Relaxed structures: amorphous In38Zn31Ga24Sn7 oxide

A learned potential made each cell by melting and quenching, and DFT then relaxed it at 0 K.

A cell of the glass, with its volume free (Ga10In16O58Sn3Zn13), relaxed in r2SCAN+rVV10:
100
Lattice="10.8376 0 0 0 10.8376 0 0 0 10.8376" pbc="T T T"
O 6.567 1.145 0.136
O 9.767 10.003 0.192
O 8.673 3.192 0.265
O 4.017 6.293 0.443
Zn 7.866 10.6 0.54
O 0.527 1.93 0.77
O 3.842 1.549 0.868
In 9.8 7.89 0.963
O 2.315 9.462 1.003
O 7.77 7.418 1.232
O 0.584 6.611 1.349
O 5.046 9.244 1.345
In 0.336 10.81 1.526
Ga 5.641 1.867 1.595
O 2.283 4.461 1.557
In 2.19 2.454 1.862
Zn 9.079 2.859 2.048
Sn 3.658 10.487 2.18
In 4.14 5.355 2.306
O 7.756 10.078 2.339
O 5.36 3.615 2.381
Zn 1.772 8.051 2.393
O 10.811 8.939 2.511
In 6.523 8.459 2.673
O 1.938 0.577 2.908
O 9.88 1.089 2.904
O 7.38 2.085 2.947
O 4.962 0.868 3.122
In 0.853 5.272 3.107
O 10.113 3.892 3.276
O 2.592 6.475 3.347
O 5.378 6.734 3.358
Ga 8.239 0.486 3.539
O 3.095 9.16 3.692
O 1.81 3.124 3.938
Zn 9.886 8.18 3.991
Sn 6.216 3.232 4.19
O 8.007 7.868 4.266
In 10.791 2.191 4.452
O 10.413 6.264 4.491
Zn 3.901 7.571 4.46
O 5.762 9.313 4.591
Zn 6.712 6.442 4.732
O 4.404 4.026 4.877
O 7.293 4.681 4.956
In 1.945 10.228 5.038
Zn 5.209 0.257 5.144
Zn 9.275 4.714 5.125
Ga 3.047 2.712 5.239
O 8.557 10.569 5.155
O 0.257 8.975 5.359
O 6.141 1.908 5.636
O 9.252 2.8 5.7
O 0.584 0.782 5.826
O 3.376 0.957 5.755
Sn 7.373 9.056 5.887
Zn 10.255 7.168 6.243
O 3.721 6.859 6.262
Ga 3.976 5.082 6.434
Ga 10.153 10.301 6.408
O 2.516 3.908 6.585
O 6.494 7.274 6.558
O 2.821 9.286 6.92
O 9.105 5.574 7.028
O 9.03 8.646 6.996
O 6.041 10.019 7.107
Zn 5.822 2.766 7.339
Ga 9.017 2.171 7.409
Zn 7.19 5.584 7.396
In 4.755 8.303 7.471
O 5.354 4.712 7.639
O 9.029 0.357 7.699
O 0.598 6.7 7.668
In 2.96 0.314 7.997
Ga 1.537 8.246 8
O 0.525 9.792 8.125
In 1.449 3.591 8.3
O 4.763 1.56 8.396
O 7.483 2.668 8.352
O 10.417 2.778 8.381
Ga 9.935 5.908 8.693
In 9.461 9.562 8.984
In 6.08 0.116 9.066
O 2.209 1.828 9.107
O 4.265 9.776 9.145
O 5.349 7.12 9.231
O 7.809 5.398 9.344
O 3.062 4.517 9.401
O 2.341 7.556 9.515
Ga 4.732 5.343 9.6
O 0.246 4.836 9.734
O 9.483 7.476 9.708
O 7.4 9.461 9.744
Zn 3.913 2.547 9.912
Ga 7.35 3.636 9.947
In 7.287 7.322 10.067
Zn 10.388 2.891 10.289
O 5.552 3.85 10.361
In 1.867 5.805 10.68
In 3.862 8.387 10.662

A cell of the glass, with its volume free (Ga10In16O58Sn3Zn13), relaxed in r2SCAN+rVV10:
100
Lattice="10.765 0 0 0 10.765 0 0 0 10.765" pbc="T T T"
Zn 6.73 7.076 0.003
O 8.537 6.218 0.08
O 5.483 0.468 0.21
O 10.594 0.191 0.292
Sn 1.974 3.847 0.428
O 2.24 7.646 0.386
O 7.902 9.858 0.449
In 9.861 2.137 0.797
O 2.537 10.419 0.943
O 3.435 2.539 1.099
In 4.367 9.406 1.248
O 10.012 8.097 1.312
O 6.176 3.637 1.423
Zn 6.918 0.402 1.611
O 9.08 4.023 1.569
O 0.849 2.846 1.82
In 0.739 9.446 1.772
O 2.963 5.002 1.863
O 7.096 7.517 1.919
Ga 8.403 8.824 1.902
Ga 2.402 6.752 2.008
In 9.419 6.117 2.066
Zn 2.24 1.237 2.241
O 8.312 1.578 2.163
O 4.202 7.568 2.47
Ga 7.662 3.4 2.738
In 4.214 3.584 2.831
O 0.674 5.832 2.808
O 5.597 10.272 2.766
O 0.695 0.335 3.067
O 1.726 8.186 3.175
O 7.754 5.274 3.39
In 6.004 6.55 3.392
O 3.693 1.602 3.549
O 8.64 9.743 3.473
In 0.547 3.96 3.707
In 9.555 0.844 3.767
O 9.72 7.403 3.936
O 6.469 2.485 3.967
O 9.568 2.903 4.219
O 4.951 4.891 4.266
Sn 5.306 0.674 4.385
In 3.541 8.377 4.371
O 2.446 3.706 4.487
Ga 0.72 6.975 4.516
Zn 8.758 6.111 5.041
O 5.407 7.635 5.058
Ga 9.445 8.986 5.104
O 3.828 10.181 5.233
O 2.455 6.85 5.263
Zn 2.866 2.033 5.358
O 10.709 5.309 5.414
O 6.736 10.706 5.576
O 9.746 0.038 5.656
In 6.067 3.614 5.751
In 3.384 5.175 5.824
O 0.379 8.434 5.9
Zn 8.895 3.218 5.966
O 4.792 1.902 6.052
O 7.779 4.856 6.098
O 8.332 7.847 6.109
In 6.529 8.818 6.313
Zn 0.223 0.917 6.805
O 2.158 1.234 6.956
O 5.139 5.021 7.007
O 7.366 2.481 7.111
Zn 3.361 10.452 7.092
Zn 6.218 0.903 7.25
O 2.267 4.204 7.298
O 10.114 2.63 7.418
In 0.301 4.734 7.42
In 7.414 5.98 7.8
Sn 0.638 8.594 7.856
O 5.126 10.019 7.945
O 6.485 7.778 8.139
Zn 2.841 2.643 8.251
O 1.05 6.662 8.304
Ga 8.597 1.952 8.399
O 9.337 5.38 8.383
O 0.089 10.515 8.374
O 2.478 9.365 8.535
O 7.916 0.208 8.58
O 3.811 6.769 8.558
Ga 4.727 8.301 8.717
O 4.716 2.924 8.828
Ga 4.671 4.916 8.806
O 9.923 8.206 9.186
O 6.342 5.347 9.618
Ga 2.305 6.48 9.706
Zn 6.533 10.176 9.718
In 1.591 0.24 9.832
O 1.597 2.341 9.776
Ga 10.056 6.435 9.766
Zn 9.318 9.979 9.778
O 3.216 4.838 9.97
O 8.491 2.663 10.063
O 5.402 8.514 10.447
O 0.674 5.336 10.527
In 5.183 2.466 10.747
Zn 7.767 4.362 10.727

A cell of the glass, with its volume free (Ga10In16O58Sn3Zn13), relaxed in r2SCAN+rVV10:
100
Lattice="10.7914 0 0 0 10.7914 0 0 0 10.7914" pbc="T T T"
O 4.534 2.733 0.148
O 8.531 7.277 0.059
O 7.11 4.887 0.295
O 6.837 1.358 0.392
Zn 1.926 10.237 0.388
In 9.239 5.475 0.831
Zn 2.832 2.292 1.125
O 0.549 8.989 1.165
In 6.29 3.215 1.281
Zn 3.485 5.662 1.274
Ga 7.586 10.714 1.263
O 9.472 0.845 1.403
O 10.34 3.672 1.433
In 6.801 7.063 1.375
O 0.334 6.249 1.459
O 6.404 9.202 1.587
O 2.069 0.681 1.864
O 2.753 3.94 2.235
O 5.079 6.317 2.207
Ga 1.059 7.701 2.464
O 8.3 6.257 2.616
Ga 9.562 2.507 2.696
O 7.769 2.821 2.736
O 2.59 6.735 2.684
In 10.494 10.317 2.717
In 0.811 4.826 2.989
O 7.21 0.172 3.117
O 5.169 2.583 3.075
O 4.097 9.35 3.172
Ga 2.693 10.516 3.346
O 1.312 9.286 3.605
Ga 5.9 9.697 3.562
Sn 4.199 7.19 3.842
O 9.117 9.053 3.808
O 10.367 1.245 3.852
Ga 9.09 7.199 3.949
O 0.178 6.813 4.016
Sn 3.693 3.526 4.072
O 9.891 3.952 4.059
Sn 6.78 1.83 4.224
O 2.634 1.171 4.511
O 5.964 8.045 4.493
O 1.75 3.868 4.675
O 4.313 5.336 4.709
Zn 0.878 2.017 4.981
O 5.533 0.397 5.072
Ga 8.572 4.485 5.238
O 6.95 3.579 5.263
O 2.876 7.613 5.381
O 8.442 6.361 5.481
Ga 1.052 7.503 5.535
O 8.137 1.067 5.661
In 9.204 10.024 5.726
O 4.274 2.916 5.929
O 0.092 8.888 6.177
In 3.623 0.902 6.313
Zn 6.781 7.276 6.252
Zn 1.107 4.32 6.497
Zn 4.19 5.124 6.646
O 0.48 2.495 6.84
O 0.582 6.172 6.816
O 7.67 8.999 6.817
Zn 6.059 3.138 6.91
O 9.008 4.132 7.035
Zn 3.772 8.034 7.031
In 6.404 10.599 7.008
O 4.41 9.872 7.067
O 5.142 6.733 7.268
In 9.037 2.058 7.41
O 1.867 10.713 7.386
O 9.772 0.047 7.654
O 2.587 4.718 7.719
In 9.548 6.069 7.835
Ga 0.423 9.473 7.945
O 6.806 1.679 7.957
O 7.64 6.648 8.172
O 5.337 4.165 8.334
O 3.733 1.614 8.389
O 2.163 8.23 8.374
In 1.249 1.523 8.531
Zn 3.243 9.969 8.654
O 10.092 8.141 8.756
In 1.72 6.28 8.937
In 7.789 8.562 9.1
O 6.203 10.018 9.149
In 6.032 5.828 9.208
In 3.529 3.644 9.286
O 9.862 2.174 9.416
In 5.454 1.176 9.649
O 10.656 5.345 9.55
O 0.619 10.63 9.778
O 1.807 2.713 10.174
O 3.282 5.591 10.201
Ga 9.74 0.568 10.299
Zn 0.098 3.583 10.338
O 5.88 7.514 10.282
O 3.706 10.308 10.465
O 8.62 9.924 10.572
Zn 10.137 8.297 10.689
Zn 5.17 9.18 10.775

A cell of the glass, with its volume free (Ga10In16O58Sn3Zn13), relaxed in r2SCAN+rVV10:
100
Lattice="10.7609 0 0 0 10.7609 0 0 0 10.7609" pbc="T T T"
O 6.962 3.991 0.01
O 9.08 9.033 0.016
Zn 7.371 10.163 0.171
O 4.035 7.883 0.441
O 9.281 6.035 0.493
O 6.538 6.555 0.452
Ga 0.763 1.687 0.644
O 0.528 10.664 0.797
O 1.227 7.832 0.913
Sn 2.707 6.407 1.019
Zn 3.858 3.116 1.219
O 4.242 5.044 1.415
O 10.211 2.71 1.488
In 7.709 5.095 1.635
O 1.201 5.244 1.592
Ga 4.634 10.64 1.621
Zn 9.756 10.018 1.72
O 2.099 2.383 1.944
O 6.084 9.428 1.914
O 4.902 1.703 1.998
In 5.379 7.406 2.03
O 8.138 0.261 2.071
In 10.516 6.742 2.097
O 3.022 10.287 2.425
In 8.765 2.174 2.856
O 7.017 3.44 2.881
In 0.682 3.78 2.931
O 10.129 8.607 2.924
O 3.424 7.18 2.968
O 9.516 5.087 3.106
Ga 2.338 1.044 3.215
O 6.67 6.243 3.223
In 1.702 8.969 3.388
Ga 7.069 10.252 3.518
O 0.703 0.274 3.643
Ga 5.863 1.953 3.554
O 5.331 0.117 4.005
O 1.07 7.129 4.145
O 7.557 1.284 4.344
O 2.164 4.415 4.325
O 10.143 2.835 4.395
Zn 6.198 4.681 4.379
Ga 2.667 6.248 4.538
Zn 7.317 7.252 4.706
O 2.973 1.667 4.835
Zn 9.751 8.439 4.795
O 7.719 9.134 4.804
Ga 9.395 4.855 4.974
O 5.39 2.854 5.152
O 4.433 5.381 5.235
O 2.797 9.443 5.284
In 10.7 0.978 5.441
O 9.05 6.717 5.403
Sn 3.506 3.498 5.523
O 7.739 4.174 5.64
In 4.219 0.087 5.822
O 0.006 9.58 5.989
In 7.278 1.88 6.339
O 10.594 4.984 6.349
O 6.348 6.98 6.352
O 2.663 6.754 6.547
O 6.078 0.192 6.941
O 9.062 0.963 6.857
Ga 4.538 6.636 6.862
In 1.768 8.714 6.926
O 0.811 1.979 7.04
Ga 0.87 3.801 7.189
O 2.758 3.931 7.275
Zn 9.752 6.733 7.281
In 6.649 8.963 7.257
In 7.078 5.058 7.414
Zn 9.522 9.887 7.515
O 3.625 0.994 7.639
O 4.543 8.477 7.57
O 8.513 8.363 7.892
O 6.687 2.968 8.051
O 5.25 5.563 8.225
O 0.465 7.613 8.285
Zn 1.817 6.224 8.433
Zn 1.973 0.668 8.532
Zn 10.2 1.63 8.485
O 8.568 5.779 8.627
O 0.13 10.593 8.684
O 0.774 4.611 8.877
In 5.103 1.414 9.022
O 2.416 9.332 8.956
Zn 2.531 3.704 9.4
O 9.38 2.926 9.515
O 6.379 8.903 9.529
Sn 4.321 8.942 9.556
Ga 7.619 2.674 9.727
O 1.534 2.066 9.819
O 6.955 0.998 9.948
Zn 9.885 4.772 9.868
O 3.013 5.735 9.864
In 8.038 7.422 9.929
O 4.28 3.094 10.032
In 0.512 9.079 10.101
In 5.19 5.076 10.233
O 4.376 10.718 10.51

A cell of the glass, with its volume free (Ga10In16O58Sn3Zn13), relaxed in r2SCAN+rVV10:
100
Lattice="10.8483 0 0 0 10.8483 0 0 0 10.8483" pbc="T T T"
O 7.659 5.66 0.048
O 10.242 5.152 0.222
In 3.877 2.699 0.282
O 5.369 7.442 0.313
Zn 3.541 8.102 0.388
Zn 7.529 9.359 0.358
O 10.258 7.88 0.647
O 2.011 1.825 0.655
O 5.796 10.392 0.664
O 8.487 0.255 0.787
O 1.954 7.006 0.966
Sn 6.383 4.588 1.092
O 4.406 4.521 1.238
In 6.707 1.373 1.368
Ga 10.377 3.7 1.433
O 0.128 10.489 1.381
Ga 1.871 0.319 1.61
O 7.726 3.234 1.662
O 2.892 9.645 1.719
In 8.854 6.663 1.792
O 4.728 1.645 2.09
O 1.235 4.237 2.09
O 7.795 8.491 2.083
In 0.805 8.523 2.21
In 2.91 5.508 2.272
In 5.821 7.796 2.312
Ga 9.535 0.446 2.459
O 6.773 5.888 2.648
O 10.226 2.209 2.711
Zn 4.445 10.58 2.723
O 3.943 7.22 2.844
O 9.487 4.797 2.857
O 7.747 0.984 3.201
O 1.797 0.804 3.39
O 10.233 7.384 3.376
In 1.437 2.753 3.508
In 8.358 3.092 3.644
O 5.707 9.362 3.745
Zn 7.544 9.899 3.857
Zn 4.876 2.307 4.019
O 3.388 3.608 3.95
O 9.52 10.214 4.024
O 2.045 6.053 4.217
In 10.828 5.587 4.284
O 1.366 8.987 4.307
O 6.419 3.435 4.442
Zn 6.228 5.43 4.438
Zn 3.01 7.793 4.416
O 4.199 0.532 4.598
Zn 10.291 8.645 4.96
O 0.845 3.868 5.175
In 2.121 10.747 5.253
Zn 9.047 0.705 5.474
Sn 2.955 4.751 5.545
O 4.712 5.789 5.528
O 8.985 2.655 5.627
O 7.88 5.501 5.581
In 5.182 10.015 5.868
O 0.283 0.865 6.011
O 7.333 10.669 5.976
O 3.71 8.439 6.052
O 10.617 6.502 6.19
In 7.263 3.66 6.493
O 8.999 8.496 6.515
Zn 10.809 2.78 6.552
Ga 8.794 6.653 6.707
Ga 4.717 7.104 6.929
O 3.258 0.171 7.009
O 6.153 8.4 6.99
O 5.579 2.605 7.081
O 2.758 3.485 7.085
O 2.458 6.059 7.072
Ga 1.033 7.236 7.364
Zn 3.791 1.947 7.523
O 1.067 9.033 7.483
Zn 10.798 10.602 7.535
Sn 7.681 9.571 7.718
O 0.26 3.597 8.307
O 8.394 5.985 8.339
O 8.07 3.079 8.379
Ga 1.918 4.687 8.352
O 5.053 6.111 8.4
O 9.141 10.817 8.434
Zn 2.409 10.093 8.479
O 6.26 10.773 8.629
In 6.384 1.992 8.862
O 0.876 6.294 8.98
O 0.95 0.647 9.175
In 9.305 4.393 9.353
O 4.203 1.348 9.489
In 6.604 6.841 9.458
O 7.747 8.571 9.488
O 3.589 9.235 9.656
Ga 1.113 2.44 9.845
O 2.424 3.781 9.88
Ga 4.898 10.471 9.886
In 10.007 0.393 10.294
O 10.249 2.552 10.698
O 6.005 2.928 10.683
Ga 0.483 6.618 10.717

A cell of the glass, with its volume free (Ga10In16O58Sn3Zn13), relaxed in r2SCAN+rVV10:
100
Lattice="10.7985 0 0 0 10.7985 0 0 0 10.7985" pbc="T T T"
O 9.978 0.152 0.28
O 4.56 6.645 0.26
Zn 0.373 9.483 0.33
O 2.202 8.851 0.533
O 0.1 3.935 0.576
O 7.656 6.659 0.683
O 10.528 7.629 0.794
O 3.143 3.922 0.904
O 5.706 4.266 0.922
In 6.04 7.996 1.08
In 6.361 2.32 1.229
In 3.188 10.574 1.304
O 8.241 3.669 1.376
Zn 1.485 7.146 1.483
O 7.819 9.26 1.556
Ga 4.19 5.317 1.785
O 1.705 1.141 1.891
O 4.458 1.396 1.958
Zn 7.213 5.217 2.036
Zn 9.033 7.676 1.972
O 4.819 9.312 2.143
Zn 2.896 2.685 2.424
In 10.146 3.472 2.408
O 2.93 6.705 2.689
O 7.07 1.28 2.841
O 5.659 6.194 2.845
In 8.519 10.652 3.011
O 10.466 9.829 3.115
Zn 5.475 0.264 3.231
Ga 0.588 0.688 3.233
Ga 3.838 8.222 3.336
O 9.755 1.638 3.437
O 3.751 4.269 3.375
O 1.116 3.498 3.559
O 2.514 9.495 3.616
O 8.227 7.088 3.668
O 0.311 6.831 3.936
O 9.032 4.422 3.956
In 1.877 5.287 4.222
In 0.722 8.792 4.618
O 7.373 9.923 4.64
In 4.93 5.222 4.751
O 4.966 8.353 4.795
O 1.329 0.851 4.884
O 4.958 0.557 5.051
Sn 9.501 6.063 5.085
Sn 7.001 8 5.122
In 8.897 2.706 5.19
In 3.072 10.792 5.451
O 3.161 6.279 5.596
Zn 1.279 2.62 5.652
O 6.141 6.375 6.018
Ga 6.426 0.151 6.119
O 2.723 3.765 6.09
O 5.705 3.815 6.053
O 7.661 1.52 6.215
O 0.255 5.345 6.17
O 8.614 7.448 6.25
O 2.353 9.037 6.27
Zn 3.923 7.878 6.389
O 10.531 9.291 6.393
O 10.43 2.608 6.602
O 8.524 4.611 6.573
O 6.638 9.171 6.995
Ga 6.802 4.985 7.142
O 2.953 1.175 7.237
In 4.302 2.806 7.208
In 2.154 5.466 7.325
Zn 8.873 9.159 7.403
Ga 10.078 4.176 7.644
Ga 1.057 8.956 7.611
O 5.631 1.009 7.763
In 7.485 1.945 8.322
O 4.136 7.817 8.295
O 1.389 7.328 8.365
Ga 5.908 8.181 8.408
O 8.712 0.136 8.45
O 6.425 3.801 8.6
O 0.842 4.513 8.6
O 6.615 6.443 8.699
O 3.554 4.322 8.761
Ga 2.47 0.697 8.922
O 1.022 10.294 8.888
O 9.253 2.895 8.966
In 10.419 1.16 9.235
O 9.393 5.539 9.261
O 8.933 8.396 9.26
Zn 5.445 0.166 9.519
O 1.485 2.061 9.679
Ga 8.18 6.803 9.696
In 5.226 5.025 9.823
Zn 0.169 6.603 9.765
Zn 3.002 7.575 9.92
O 6.208 9.132 9.984
O 3.697 0.14 10.108
Sn 1.806 4.008 10.28
O 6.924 1.158 10.375
In 8.18 10.091 10.385
Zn 9.135 4.047 10.516
O 1.854 6.064 10.645
